Relaxed crystal structures

FeGeO3F (Amm2), relaxed in r2SCAN+U:
{"group": "Amm2", "cell": {"a": 2.886, "b": 6.391, "c": 6.685}, "sites": [["Fe", "2a", 0, 0, 0.99], ["Ge", "2b", 0.5, 0, 0.5335], ["O", "4d", 0, 0.3123, 0.0126], ["O", "2b", 0.5, 0, 0.8091], ["F", "2b", 0.5, 0, 0.2167]]}

FeAsO4 (Cmmm), relaxed in HSE06:
{"group": "Cmmm", "cell": {"a": 6.205, "b": 6.578, "c": 2.873}, "sites": [["Fe", "2a", 0, 0, 0], ["As", "2c", 0.5, 0, 0.5], ["O", "4i", 0, 0.3183, 0], ["O", "4h", 0.2113, 0, 0.5]]}

FeGeO3(OH) (Pm), relaxed in r2SCAN+U:
{"group": "Pm", "cell": {"a": 4.76, "b": 2.901, "c": 4.464, "beta": 88.2}, "sites": [["Ge", "1a", 0.003, 0, 0.003], ["Fe", "1b", 0.4803, 0.5, 0.4734], ["O", "1b", 0.1558, 0.5, 0.7784], ["O", "1b", 0.8335, 0.5, 0.2161], ["O", "1a", 0.324, 0, 0.2444], ["O", "1a", 0.659, 0, 0.7529], ["H", "1a", 0.5254, 0, 0.9288]]}

Fe2AlSb3O12 (Cmmm), relaxed in r2SCAN+U:
{"group": "Cmmm", "cell": {"a": 19.208, "b": 6.619, "c": 3.064}, "sites": [["Al", "2a", 0, 0, 0], ["Fe", "4g", 0.3322, 0, 0], ["Sb", "2c", 0.5, 0, 0.5], ["Sb", "4h", 0.1638, 0, 0.5], ["O", "4h", 0.0618, 0, 0.5], ["O", "4h", 0.2658, 0, 0.5], ["O", "4h", 0.3987, 0, 0.5], ["O", "4i", 0, 0.3008, 0], ["O", "8p", 0.3355, 0.3065, 0]]}

Fe3TaSb2O12 (Cmmm), relaxed in r2SCAN+U:
{"group": "Cmmm", "cell": {"a": 6.479, "b": 20.086, "c": 3.08}, "sites": [["Fe", "2a", 0, 0, 0], ["Fe", "4i", 0, 0.3337, 0], ["Ta", "2c", 0.5, 0, 0.5], ["Sb", "4j", 0, 0.1669, 0.5], ["O", "4i", 0, 0.1024, 0], ["O", "4i", 0, 0.231, 0], ["O", "4i", 0, 0.4362, 0], ["O", "4h", 0.1979, 0, 0.5], ["O", "8q", 0.1974, 0.3332, 0.5]]}

FeSnO3F (Amm2), relaxed in r2SCAN+U:
{"group": "Amm2", "cell": {"a": 3.142, "b": 6.513, "c": 6.846}, "sites": [["Fe", "2a", 0, 0, 0.99], ["Sn", "2b", 0.5, 0, 0.5323], ["O", "4d", 0, 0.2994, 0.0229], ["O", "2b", 0.5, 0, 0.8318], ["F", "2b", 0.5, 0, 0.2202]]}
